Relaxed structures: C2/c Li3TaO4(001) on R-3m LiRhO2(10-14)

1 cell of Li3TaO4(001) on 2 of LiRhO2(10-14), with [110] along [20-2-1]; the film is strained by +1.6% and −2.4% in the plane and +0.5% along its normal. The learned potential PET-MAD placed the film on the substrate, for up to three pairs of terminations. DFT then relaxed up to 6 Å on each side of the interface, with the rest of the substrate held and the rest of the film rigid, and the same atoms of each slab alone.

The interface (48 Li, 76 O, 18 Rh and 10 Ta atoms), relaxed in r2SCAN+rVV10:
152
Lattice="0 5.8283 0 -6.0686 0 0 0 0 51.2" pbc="T T F"
Rh -3.039 1.934 6.605
Rh -0.005 1.934 6.605
Li -3.038 4.983 6.65
Li -0.004 4.983 6.65
O -4.555 0.586 6.65
O -1.521 0.586 6.65
O -4.556 3.357 6.666
O -1.521 3.357 6.666
Li -4.563 0.556 8.648
Li -1.529 0.556 8.648
O -3.035 2.118 8.582
O 0 2.118 8.582
Rh -4.552 3.495 8.706
Rh -1.518 3.495 8.706
O -3.034 4.878 8.769
O 0 4.878 8.769
O -4.55 0.66 10.841
O -1.516 0.66 10.841
O -4.55 3.695 10.793
O -1.516 3.695 10.793
Rh -3.034 5.09 10.807
Rh 0 5.09 10.807
Li -3.048 2.197 10.873
Li -0.013 2.197 10.873
O -3.034 5.278 12.85
O 0 5.278 12.85
Rh -4.551 0.844 12.898
Rh -1.517 0.844 12.898
O -3.034 2.237 12.945
O 0 2.237 12.945
Li -4.551 3.758 12.898
Li -1.517 3.758 12.898
O -4.551 1.03 14.95
O -1.517 1.03 14.95
Rh -3.034 2.424 14.998
Rh 0 2.424 14.998
O -4.551 3.817 15.045
O -1.517 3.817 15.045
Li -3.034 5.338 14.998
Li 0 5.338 14.998
O -3.034 2.61 17.05
O 0 2.61 17.05
Li -4.551 1.089 17.098
Li -1.517 1.089 17.098
Rh -4.551 4.003 17.098
Rh -1.517 4.003 17.098
O -3.034 5.397 17.145
O 0 5.397 17.145
O -4.552 4.194 19.147
O -1.516 4.194 19.145
O -4.551 1.148 19.234
O -1.515 1.148 19.247
Li -3.038 2.672 19.199
Li -0.002 2.663 19.176
Rh -3.034 5.585 19.192
Rh 0.001 5.584 19.195
O -6.065 5.775 21.241
O -3.037 5.781 21.235
Rh -4.552 1.334 21.294
Rh -1.516 1.331 21.29
O -3.025 2.721 21.332
Li -4.553 4.247 21.282
Li -1.535 4.241 21.332
O -0.002 2.73 21.378
O -4.561 1.49 23.329
O -1.519 1.507 23.349
Rh -3.039 2.879 23.386
Rh -0.015 2.887 23.411
O -4.548 4.297 23.384
O -1.533 4.252 23.364
Li -0.134 5.748 23.36
Li -2.958 5.754 23.394
Li -1.397 1.372 25.43
O -3.192 2.922 25.427
Ta -4.721 4.267 25.442
Li -1.586 4.273 25.381
O -6.003 5.673 25.395
Li -4.607 1.354 25.47
O -0.015 2.864 25.508
O -3.173 5.696 25.533
Li -3.003 2.832 27.425
O -4.508 4.36 27.396
O -1.631 1.318 27.471
Li -0.325 2.829 27.52
Ta -2.885 5.754 27.52
Li -0.039 5.762 27.531
O -4.504 1.294 27.618
O -1.645 4.344 27.558
O -6.041 2.798 29.509
Li -4.609 4.33 29.483
O -3.182 5.812 29.479
Ta -4.609 1.588 29.576
O -3.172 2.799 29.636
Li -1.577 4.074 29.579
O -6.03 0.006 29.675
Li -1.563 1.465 29.669
O -4.682 1.293 31.547
Li -3.071 3.069 31.647
O -1.479 4.327 31.585
Ta -0.043 5.543 31.642
Li -3.083 5.659 31.557
O -1.46 1.309 31.744
Li -0.048 2.803 31.746
O -4.673 4.331 31.706
O -0.136 0.001 33.608
Li -4.596 1.369 33.613
Ta -1.758 1.376 33.715
O -3.008 2.784 33.669
Li -4.337 4.295 33.706
O -0.149 2.774 33.818
Li -1.645 4.287 33.798
O -3.014 5.802 33.754
O -1.454 1.438 35.675
O -4.658 4.238 35.739
Li -6.028 5.752 35.694
O -4.664 1.427 35.824
Ta -5.914 2.835 35.778
Li -3.336 5.744 35.786
Li -3.076 2.842 35.88
O -1.468 4.211 35.885
Li -1.556 1.408 37.746
O -0.143 2.902 37.749
Li -4.601 1.142 37.846
O -2.999 5.709 37.786
O -2.99 2.918 37.945
Li -4.589 4.38 37.935
Ta -1.561 4.496 37.851
O -0.124 5.713 37.907
Li -0.048 2.739 39.81
O -1.638 4.21 39.815
Li -0.016 0.119 39.913
O -4.504 1.401 39.855
Ta -3.08 2.635 39.918
O -1.632 1.43 39.985
O -4.471 4.216 40.022
Li -3.095 5.708 39.974
Li -1.549 4.294 41.783
Li -4.67 1.349 41.913
O -3.185 2.897 41.879
O -5.985 5.7 41.906
Li -1.246 1.372 41.992
O -0.015 2.89 42.054
Ta -4.792 4.245 42.052
O -3.094 5.669 42.121
Ta -2.812 0.011 44.015
O -1.402 1.232 44.035
O -4.571 4.352 43.955
Li -0.563 2.972 44.133
Li -5.821 0.142 44.325
Li -3.313 2.898 44.458
O -4.178 1.137 44.643
O -1.897 4.294 44.584

The strained slab of C2/c Li3TaO4(001) alone (30 Li, 40 O and 10 Ta atoms), relaxed in r2SCAN+rVV10:
80
Lattice="0 5.8283 0 -6.0686 0 0 0 0 33.6" pbc="T T F"
O -3.485 3.087 6.902
Li -4.371 1.325 7.048
O -5.786 5.75 6.954
Li -1.84 4.089 7.186
Li -1.037 1.261 7.392
O -0.185 2.992 7.502
Ta -4.848 4.218 7.521
O -3.119 5.699 7.58
O -4.581 4.378 9.416
O -1.592 1.337 9.481
Li -0.351 2.86 9.541
Ta -2.881 5.809 9.48
Li -3.008 2.872 9.615
O -1.688 4.354 9.627
O -4.485 1.328 9.66
Li -0.055 5.762 9.755
O -3.197 0.007 11.508
Ta -4.592 1.591 11.624
O -6.035 2.799 11.558
Li -1.597 4.115 11.624
Li -4.582 4.345 11.56
O -6.035 0.015 11.723
Li -1.56 1.482 11.729
O -3.167 2.824 11.679
O -4.681 1.306 13.596
O -1.478 4.339 13.634
Li -3.083 5.672 13.606
Li -3.071 3.082 13.696
Ta -0.042 5.556 13.691
O -1.459 1.321 13.792
Li -0.047 2.816 13.795
O -4.672 4.344 13.755
O -0.135 0.013 15.657
Li -4.595 1.382 15.662
O -3.007 2.796 15.718
Ta -1.757 1.389 15.764
Li -4.336 4.308 15.755
Li -1.644 4.3 15.847
O -3.014 5.814 15.803
O -0.149 2.786 15.866
O -1.453 1.45 17.724
Li -6.027 5.765 17.743
Ta -5.913 2.848 17.827
O -4.657 4.251 17.788
Li -3.335 5.757 17.835
O -4.663 1.44 17.873
Li -3.076 2.854 17.928
O -1.467 4.223 17.933
Li -1.556 1.42 19.795
O -0.143 2.915 19.798
O -2.998 5.721 19.835
Li -4.601 1.154 19.894
Ta -1.56 4.509 19.9
O -2.99 2.931 19.994
Li -4.588 4.393 19.984
O -0.124 5.725 19.956
O -4.504 1.413 21.904
Li -0.047 2.751 21.859
O -1.637 4.223 21.864
Li -0.015 0.132 21.962
O -1.632 1.442 22.034
Ta -3.079 2.647 21.967
Li -3.094 5.72 22.023
O -4.47 4.229 22.071
Li -1.548 4.307 23.831
O -3.185 2.909 23.927
Li -4.669 1.361 23.962
Li -1.245 1.384 24.041
O -5.984 5.713 23.955
O -0.014 2.903 24.103
Ta -4.792 4.258 24.101
O -3.093 5.682 24.17
O -4.57 4.364 26.004
Ta -2.811 0.023 26.064
O -1.401 1.245 26.084
Li -0.562 2.984 26.182
Li -5.82 0.154 26.374
Li -3.312 2.911 26.507
O -1.896 4.307 26.633
O -4.177 1.149 26.692

The interface (48 Li, 76 O, 18 Rh and 10 Ta atoms), relaxed in r2SCAN+rVV10:
152
Lattice="0 5.8283 0 -6.0686 0 0 0 0 51.2" pbc="T T F"
O -4.555 0.586 6.747
O -1.521 0.586 6.747
Rh -3.039 1.934 6.702
Rh -0.005 1.934 6.702
Li -3.038 4.983 6.746
Li -0.004 4.983 6.746
O -4.556 3.357 6.763
O -1.521 3.357 6.763
Li -4.563 0.556 8.745
Li -1.529 0.556 8.745
O -3.035 2.118 8.679
O 0 2.118 8.679
Rh -4.552 3.495 8.803
Rh -1.518 3.495 8.803
O -3.034 4.878 8.865
O 0 4.878 8.865
O -4.55 0.66 10.937
O -1.516 0.66 10.937
O -4.55 3.695 10.889
O -1.516 3.695 10.889
Rh -3.034 5.09 10.903
Rh 0 5.09 10.903
Li -3.048 2.197 10.969
Li -0.013 2.197 10.969
O -3.034 5.278 12.947
O 0 5.278 12.947
Rh -4.551 0.844 12.994
Rh -1.517 0.844 12.994
O -3.034 2.237 13.042
O 0 2.237 13.042
Li -4.551 3.758 12.994
Li -1.517 3.758 12.994
O -4.551 1.03 15.046
O -1.517 1.03 15.046
Rh -3.034 2.424 15.094
Rh 0 2.424 15.094
O -4.551 3.817 15.142
O -1.517 3.817 15.142
Li -3.034 5.338 15.094
Li 0 5.338 15.094
O -3.034 2.61 17.146
O 0 2.61 17.146
Li -4.551 1.089 17.194
Li -1.517 1.089 17.194
Rh -4.551 4.003 17.194
Rh -1.517 4.003 17.194
O -3.034 5.397 17.242
O 0 5.397 17.242
O -4.551 4.194 19.243
O -1.519 4.194 19.242
O -4.552 1.147 19.331
O -1.519 1.148 19.343
Li -3.039 2.663 19.273
Li -0.003 2.672 19.296
Rh -3.035 5.584 19.291
Rh -0.001 5.585 19.289
O -6.068 5.781 21.332
O -3.039 5.775 21.338
Rh -4.552 1.334 21.39
Rh -1.519 1.331 21.387
O -0.011 2.721 21.427
Li -4.554 4.248 21.379
Li -1.503 4.239 21.427
O -3.033 2.731 21.474
O -4.544 1.491 23.424
O -1.516 1.508 23.445
Rh -6.066 2.882 23.482
Rh -3.02 2.887 23.507
O -4.555 4.297 23.48
O -1.505 4.251 23.466
Li -2.893 5.742 23.455
Li -0.094 5.742 23.495
Li -4.493 1.352 25.488
Li -1.637 1.367 25.531
O -5.912 2.925 25.521
Ta -4.38 4.266 25.536
Li -1.443 4.276 25.541
O -3.103 5.676 25.49
O -3.023 2.861 25.603
O -5.936 5.682 25.625
O -1.396 1.325 27.546
Li -6.041 2.867 27.511
O -4.592 4.361 27.497
Ta -6.033 0.121 27.615
Li -2.985 2.58 27.615
Li -2.987 5.802 27.636
O -4.596 1.331 27.668
O -1.379 4.373 27.708
O -2.899 2.862 29.61
Li -4.499 4.201 29.588
O -0.033 5.662 29.576
Li -4.492 1.589 29.671
O -0.03 2.87 29.735
Ta -1.468 4.077 29.674
Li -1.476 1.335 29.764
O -2.881 5.674 29.776
O -1.555 4.367 31.638
Li -6.015 5.736 31.644
O -4.428 1.322 31.699
Li -5.756 2.833 31.737
Ta -3.178 5.742 31.745
O -1.569 1.312 31.848
Li -3.064 2.825 31.828
O -4.434 4.34 31.784
Li -1.379 4.29 33.725
O -2.873 5.804 33.706
Ta -1.265 1.373 33.809
O -0.009 2.776 33.769
Li -4.755 4.282 33.817
Li -4.496 1.38 33.91
O -2.887 2.749 33.915
O -0.015 5.794 33.855
O -1.563 1.44 35.78
O -4.419 4.247 35.817
Li -2.976 5.774 35.777
Ta -2.981 3.034 35.882
O -1.544 4.251 35.938
Li -6.021 5.508 35.876
O -4.41 1.456 35.976
Li -6.008 2.918 35.966
Ta -4.494 1.165 37.946
Li -1.466 1.281 37.862
O -3.065 2.743 37.852
O -5.931 5.777 37.89
O -5.911 2.759 38.048
Li -1.454 4.519 37.952
O -3.056 5.781 38.011
Li -4.499 4.253 38.05
O -4.58 1.448 39.905
Li -2.966 2.822 39.906
Ta -0.139 2.839 40.018
O -1.395 4.234 39.964
Li -2.729 5.726 40.021
O -1.391 1.429 40.06
O -4.609 4.22 40.122
Li -0.032 5.737 40.074
Li -4.392 1.325 41.894
O -5.911 2.898 41.973
O -3.036 5.652 42.041
Li -1.756 1.367 42.081
O -3.044 2.831 42.142
Ta -4.282 4.231 42.114
Li -1.47 4.226 42.215
O -5.91 5.731 42.159
Ta -0.044 0.113 44.041
O -4.578 4.315 44.017
O -1.401 1.405 44.097
Li -3.094 2.501 44.241
Li -0.039 2.944 44.289
Li -2.975 5.7 44.305
O -4.628 1.193 44.548
O -1.217 4.505 44.456

The strained slab of C2/c Li3TaO4(001) alone (30 Li, 40 O and 10 Ta atoms), relaxed in r2SCAN+rVV10:
80
Lattice="0 5.8283 0 -6.0686 0 0 0 0 33.6" pbc="T T F"
O -5.641 3.048 6.999
O -3.377 5.727 7.019
Li -4.776 1.293 7.097
Li -1.212 4.036 7.343
Li -2.017 1.211 7.469
O -2.881 2.962 7.593
Ta -4.282 4.189 7.609
O -6.048 5.642 7.671
O -1.478 1.317 9.543
O -4.542 4.363 9.511
Ta -0.042 0.126 9.559
Li -2.933 2.646 9.614
O -4.664 1.34 9.695
Li -5.97 2.863 9.705
O -1.36 4.33 9.75
Li -3.097 0.064 9.866
O -0.061 5.659 11.593
Li -4.53 1.58 11.703
O -2.901 2.877 11.652
Ta -1.458 4.092 11.719
Li -4.508 4.216 11.656
Li -1.47 1.341 11.82
O -0.029 2.867 11.778
O -2.901 5.683 11.819
O -4.437 1.331 13.743
O -1.565 4.377 13.682
Li -6.025 5.745 13.688
Li -5.766 2.843 13.781
O -4.444 4.349 13.829
Ta -3.187 5.752 13.789
O -1.578 1.321 13.892
Li -3.074 2.835 13.873
O -2.883 5.814 15.75
O -0.018 2.786 15.813
Li -1.388 4.3 15.769
Ta -1.274 1.383 15.853
Li -4.765 4.292 15.861
O -0.024 5.803 15.899
Li -4.506 1.39 15.954
O -2.897 2.759 15.959
O -1.573 1.45 17.824
Li -2.985 5.784 17.821
Ta -2.99 3.044 17.926
O -4.428 4.256 17.861
Li -6.03 5.518 17.92
O -4.42 1.466 18.02
Li -6.018 2.928 18.01
O -1.554 4.261 17.982
Li -1.476 1.291 19.906
O -3.074 2.752 19.896
O -5.94 5.786 19.934
Ta -4.504 1.174 19.991
Li -1.464 4.529 19.996
O -5.921 2.768 20.092
Li -4.509 4.263 20.095
O -3.065 5.791 20.055
O -4.59 1.458 21.949
Li -2.976 2.832 21.95
O -1.405 4.244 22.008
O -1.401 1.439 22.104
Ta -0.149 2.849 22.062
Li -2.739 5.736 22.065
Li -0.041 5.747 22.118
O -4.618 4.23 22.166
Li -4.402 1.335 23.938
O -5.921 2.907 24.017
Li -1.766 1.377 24.125
O -3.046 5.662 24.085
O -3.054 2.841 24.186
Ta -4.291 4.24 24.159
O -5.92 5.741 24.203
Li -1.479 4.235 24.259
Ta -0.054 0.123 26.086
O -1.411 1.414 26.142
O -4.588 4.324 26.061
Li -3.103 2.51 26.285
Li -0.048 2.953 26.333
Li -2.985 5.71 26.349
O -1.227 4.514 26.5
O -4.637 1.203 26.592
